Relaxed structures: I41/a SrWO4(101) on R-3m KLuS2(0001)

3 cells of SrWO4(101) on 8 of KLuS2(0001), with [1-3-1] along [1-540]; the film is strained by +4.5% and −3.1% in the plane and +0.3% along its normal. The learned potential PET-MAD placed the film on the substrate, for up to three pairs of terminations. DFT then relaxed up to 6 Å on each side of the interface, with the rest of the substrate held and the rest of the film rigid, and the same atoms of each slab alone.

The interface (24 K, 24 Lu, 96 O, 48 S, 24 Sr and 24 W atoms), relaxed in r2SCAN+rVV10:
240
Lattice="-9.8204 3.4019 0 -1.9641 -10.2057 0 0 0 56" pbc="T T F"
K -7.876 -6.817 7.492
K -9.84 -3.416 7.492
K -1.984 -3.416 7.492
K -3.948 -0.014 7.492
S -5.891 -7.936 9.363
S -1.97 -7.939 9.381
S -7.855 -4.534 9.363
S -3.934 -4.538 9.381
S -9.819 -1.132 9.363
S -5.898 -1.136 9.381
S -1.962 -1.132 9.363
S -7.862 2.266 9.381
Lu -3.916 -9.066 10.819
Lu -9.841 -5.68 10.844
Lu -5.88 -5.664 10.819
Lu -1.985 -5.68 10.844
Lu -7.844 -2.262 10.819
Lu -3.949 -2.278 10.844
Lu -9.808 1.14 10.819
Lu -5.913 1.124 10.844
S -7.849 -6.799 12.295
S -3.937 -6.809 12.299
S -9.813 -3.397 12.295
S -5.902 -3.407 12.299
S -1.957 -3.397 12.295
S -7.866 -0.005 12.299
S -3.921 0.005 12.295
S -0.009 -0.005 12.299
K -5.892 -7.938 14.425
K -1.964 -7.938 14.425
K -7.856 -4.536 14.425
K -3.928 -4.536 14.425
K -9.82 -1.134 14.425
K -5.892 -1.134 14.425
K -1.964 -1.134 14.425
K -7.856 2.268 14.425
S -3.928 -9.072 16.6
S -9.82 -5.67 16.6
S -5.892 -5.67 16.6
S -1.964 -5.67 16.6
S -7.856 -2.268 16.6
S -3.928 -2.268 16.6
S -9.82 1.134 16.6
S -5.892 1.134 16.6
Lu -7.856 -6.804 18.052
Lu -3.928 -6.804 18.052
Lu -9.82 -3.402 18.052
Lu -5.892 -3.402 18.052
Lu -1.964 -3.402 18.052
Lu -7.856 0 18.052
Lu -3.928 0 18.052
Lu 0 0 18.052
S -5.892 -7.938 19.503
S -1.964 -7.938 19.503
S -7.856 -4.536 19.503
S -3.928 -4.536 19.503
S -9.82 -1.134 19.503
S -5.892 -1.134 19.503
S -1.964 -1.134 19.503
S -7.856 2.268 19.503
K -3.928 -9.072 21.678
K -9.82 -5.67 21.678
K -5.892 -5.67 21.678
K -1.964 -5.67 21.678
K -7.856 -2.268 21.678
K -3.928 -2.268 21.678
K -9.82 1.134 21.678
K -5.892 1.134 21.678
S -5.92 -3.45 23.804
S -1.918 -3.401 23.847
S -7.914 0.004 23.818
S -3.898 0.022 23.841
S -1.983 -10.174 23.872
S -7.85 -6.779 23.881
S -3.908 -6.844 23.862
S -9.813 -3.397 23.914
Lu -5.946 -1.17 25.175
Lu -5.88 -7.922 25.277
Lu -3.893 -4.572 25.262
Lu -1.938 -1.147 25.293
Lu -7.909 2.281 25.299
Lu -1.938 -7.917 25.393
Lu -7.847 -4.519 25.358
Lu -9.815 -1.129 25.38
S -3.985 -2.315 26.538
S -5.976 1.083 26.576
S -9.806 -5.71 26.777
S -5.824 -5.605 26.803
S -1.972 -5.632 26.777
S -7.792 -2.215 26.831
S -3.926 -9.074 26.855
S -9.806 1.136 26.865
K -4.176 -0.153 28.312
K -7.56 -7.107 28.561
K -9.732 -3.49 28.772
K -2.289 -3.026 28.776
Sr -8.383 0.026 29.822
Sr -3.16 -9.083 29.946
Sr -5.8 -4.408 29.903
O -2.111 -6.836 30.136
O -4.609 -2.067 30.135
O -7.399 2.336 30.156
O -8.274 -5.262 30.389
O -0.885 -4.303 30.461
O -3.588 0.529 30.674
O -6.05 -6.879 30.788
O -8.476 -2.385 30.8
O -1.475 -1.343 30.773
W -9.27 -6.48 31.24
W -2.027 -5.445 31.211
O -3.675 -4.723 31.243
O -10.961 -5.916 31.41
W -4.608 -0.779 31.354
O -6.319 -0.254 31.411
O -3.783 -7.956 32.145
O -9 1.066 32.111
O -6.301 -3.46 32.166
W -5.499 -7.528 32.35
W -7.997 -2.948 32.406
W -0.875 -1.858 32.369
O -8.599 -7.067 32.794
O -1.475 -5.994 32.823
O -4.013 -1.464 32.892
O -8.973 -4.313 33.053
O -1.776 -3.235 33.087
O -4.45 1.313 33.121
O -5.581 -6.154 33.481
O -8.163 -1.571 33.524
O -1.006 -0.46 33.469
Sr -4.316 -3.856 33.643
Sr -1.764 -8.355 33.666
Sr -6.989 0.748 33.655
Sr -7.785 -5.824 34.873
Sr -10.405 -1.3 34.874
Sr -3.211 -0.152 34.9
O -3.922 -8.108 35.041
O -6.545 -3.564 35.021
O -9.174 0.975 35.022
O -10.376 -6.447 35.349
O -3.174 -5.313 35.349
O -5.793 -0.777 35.349
O -10.808 -3.684 35.76
O -3.606 -2.55 35.76
O -6.225 1.986 35.76
W -4.017 -6.692 36.117
W -6.636 -2.156 36.117
W -9.255 2.38 36.117
O -5.701 -6.209 36.409
O -8.32 -1.674 36.409
O -1.119 -0.54 36.409
O -8.464 -4.65 37.059
O -1.262 -3.516 37.059
O -3.881 1.02 37.059
W -10.15 -4.176 37.351
W -2.949 -3.042 37.351
W -5.567 1.494 37.351
O -3.365 -7.184 37.71
O -5.984 -2.648 37.71
O -8.603 1.888 37.71
O -10.99 -5.554 38.122
O -3.789 -4.42 38.122
O -6.407 0.116 38.122
O -7.637 -7.301 38.443
O -10.256 -2.765 38.443
O -3.054 -1.631 38.443
Sr -3.762 -9.56 38.578
Sr -6.38 -5.024 38.578
Sr -8.999 -0.488 38.578
Sr -9.817 -7.017 39.826
Sr -2.616 -5.883 39.826
Sr -5.234 -1.347 39.826
O -8.567 -4.738 39.956
O -1.365 -3.604 39.956
O -3.984 0.931 39.956
O -5.206 -6.486 40.282
O -7.825 -1.951 40.282
O -0.623 -0.817 40.282
O -3.02 -8.259 40.693
O -5.638 -3.724 40.693
O -8.257 0.812 40.693
W -6.05 -7.865 41.05
W -8.668 -3.329 41.05
W -1.467 -2.196 41.05
O -7.734 -7.383 41.343
O -10.352 -2.847 41.343
O -3.151 -1.713 41.343
O -10.496 -5.823 41.992
O -3.294 -4.689 41.992
O -5.913 -0.154 41.992
W -2.362 -8.751 42.284
W -4.981 -4.215 42.284
W -7.6 0.321 42.284
O -5.398 -8.357 42.643
O -8.017 -3.821 42.643
O -0.815 -2.687 42.643
O -5.821 -5.593 43.056
O -8.44 -1.057 43.056
O -1.238 0.077 43.056
O -2.468 -7.34 43.376
O -5.086 -2.805 43.376
O -7.705 1.731 43.376
Sr -8.413 -6.197 43.511
Sr -1.211 -5.063 43.511
Sr -3.83 -0.527 43.511
Sr -4.701 -7.096 44.772
Sr -7.32 -2.56 44.772
Sr -9.939 1.976 44.772
O -10.588 -5.975 44.887
O -3.386 -4.841 44.887
O -6.005 -0.305 44.887
O -7.215 -7.712 45.188
O -9.834 -3.176 45.188
O -2.632 -2.042 45.188
O -7.636 -4.887 45.789
O -10.254 -0.351 45.789
O -3.053 0.783 45.789
W -10.732 -4.535 45.929
W -3.53 -3.401 45.929
W -6.149 1.134 45.929
O -2.617 -7.45 46.147
O -5.236 -2.914 46.147
O -7.854 1.622 46.147
O -5.281 -6.065 47.046
O -7.9 -1.529 47.046
O -0.699 -0.396 47.046
W -6.931 -5.411 47.359
W -9.549 -0.875 47.359
W -2.348 0.259 47.359
O -10.228 -5.004 47.555
O -3.027 -3.87 47.555
O -5.645 0.666 47.555
O -7.946 -6.653 48.109
O -10.564 -2.118 48.109
O -3.363 -0.984 48.109
Sr -3.099 -6.293 48.187
Sr -5.717 -1.757 48.187
Sr -8.336 2.778 48.187
O -4.089 -8.589 48.478
O -6.708 -4.053 48.478
O -9.326 0.482 48.478

The strained slab of I41/a SrWO4(101) alone (96 O, 24 Sr and 24 W atoms), relaxed in r2SCAN+rVV10:
144
Lattice="-9.8204 3.4019 0 -1.9641 -10.2057 0 0 0 32" pbc="T T F"
O -2.285 -6.83 6.755
O -4.908 -2.294 6.755
O -7.525 2.242 6.757
Sr -3.268 -9.136 7.033
Sr -5.89 -4.601 7.036
Sr -8.506 -0.063 7.035
O -1.043 -4.24 7.147
O -3.662 0.294 7.145
O -8.247 -5.372 7.15
O -5.982 -7.023 7.667
O -8.597 -2.486 7.665
O -1.395 -1.352 7.667
W -9.27 -6.617 7.89
W -2.068 -5.483 7.887
W -4.687 -0.947 7.887
O -10.918 -5.956 8.192
O -3.715 -4.821 8.188
O -6.333 -0.283 8.19
O -3.756 -7.979 9.073
O -6.376 -3.444 9.075
O -8.994 1.094 9.075
W -5.466 -7.501 9.287
W -8.086 -2.965 9.286
W -0.883 -1.831 9.287
O -8.575 -7.158 9.455
O -1.372 -6.024 9.452
O -3.99 -1.488 9.451
O -8.989 -4.33 10.014
O -1.786 -3.197 10.014
O -4.405 1.339 10.015
O -5.607 -6.065 10.335
O -8.227 -1.529 10.335
O -1.026 -0.395 10.336
Sr -1.685 -8.344 10.475
Sr -4.303 -3.808 10.474
Sr -6.922 0.728 10.475
Sr -7.797 -5.84 11.692
Sr -10.416 -1.304 11.693
Sr -3.214 -0.17 11.693
O -3.93 -8.098 11.859
O -6.549 -3.561 11.859
O -9.167 0.974 11.859
O -10.368 -6.444 12.176
O -3.167 -5.311 12.176
O -5.785 -0.775 12.176
O -10.801 -3.682 12.587
O -3.599 -2.548 12.587
O -6.218 1.988 12.587
W -4.01 -6.689 12.944
W -6.629 -2.154 12.944
W -9.248 2.382 12.944
O -5.694 -6.207 13.236
O -8.313 -1.671 13.236
O -1.111 -0.537 13.236
O -8.457 -4.648 13.886
O -1.255 -3.514 13.886
O -3.874 1.022 13.886
W -10.143 -4.173 14.177
W -2.942 -3.039 14.177
W -5.56 1.497 14.177
O -3.358 -7.181 14.537
O -5.977 -2.645 14.537
O -8.596 1.891 14.537
O -10.983 -5.551 14.949
O -3.781 -4.417 14.949
O -6.4 0.119 14.949
O -7.63 -7.299 15.27
O -10.248 -2.763 15.27
O -3.047 -1.629 15.27
Sr -3.754 -9.557 15.404
Sr -6.373 -5.021 15.404
Sr -8.992 -0.486 15.404
Sr -9.81 -7.014 16.653
Sr -2.608 -5.88 16.653
Sr -5.227 -1.345 16.653
O -8.559 -4.736 16.782
O -1.358 -3.602 16.782
O -3.977 0.934 16.782
O -5.199 -6.484 17.109
O -7.818 -1.948 17.109
O -0.616 -0.814 17.109
O -3.013 -8.257 17.52
O -5.631 -3.721 17.52
O -8.25 0.815 17.52
W -6.043 -7.863 17.877
W -8.661 -3.327 17.877
W -1.46 -2.193 17.877
O -7.726 -7.38 18.17
O -10.345 -2.844 18.17
O -3.144 -1.71 18.17
O -10.489 -5.821 18.819
O -3.287 -4.687 18.819
O -5.906 -0.151 18.819
W -2.355 -8.748 19.111
W -4.974 -4.213 19.111
W -7.593 0.323 19.111
O -5.391 -8.354 19.47
O -8.009 -3.819 19.47
O -0.808 -2.685 19.47
O -5.814 -5.591 19.882
O -8.432 -1.055 19.882
O -1.231 0.079 19.882
O -2.46 -7.338 20.203
O -5.079 -2.802 20.203
O -7.698 1.734 20.203
Sr -8.405 -6.195 20.338
Sr -1.204 -5.061 20.338
Sr -3.823 -0.525 20.338
Sr -4.694 -7.094 21.599
Sr -7.313 -2.558 21.599
Sr -9.932 1.978 21.599
O -10.581 -5.973 21.714
O -3.379 -4.839 21.714
O -5.998 -0.303 21.714
O -7.208 -7.71 22.015
O -9.827 -3.174 22.015
O -2.625 -2.04 22.015
O -7.628 -4.884 22.616
O -10.247 -0.348 22.616
O -3.046 0.785 22.616
W -10.725 -4.533 22.756
W -3.523 -3.399 22.756
W -6.142 1.137 22.756
O -2.61 -7.448 22.974
O -5.229 -2.912 22.974
O -7.847 1.624 22.974
O -5.274 -6.063 23.873
O -7.893 -1.527 23.873
O -0.691 -0.393 23.873
W -6.923 -5.408 24.186
W -9.542 -0.872 24.186
W -2.341 0.262 24.186
O -10.221 -5.001 24.382
O -3.02 -3.868 24.382
O -5.638 0.668 24.382
O -7.938 -6.651 24.936
O -10.557 -2.115 24.936
O -3.356 -0.981 24.936
Sr -3.092 -6.291 25.014
Sr -5.71 -1.755 25.014
Sr -8.329 2.781 25.014
O -4.082 -8.587 25.305
O -6.7 -4.051 25.305
O -9.319 0.485 25.305
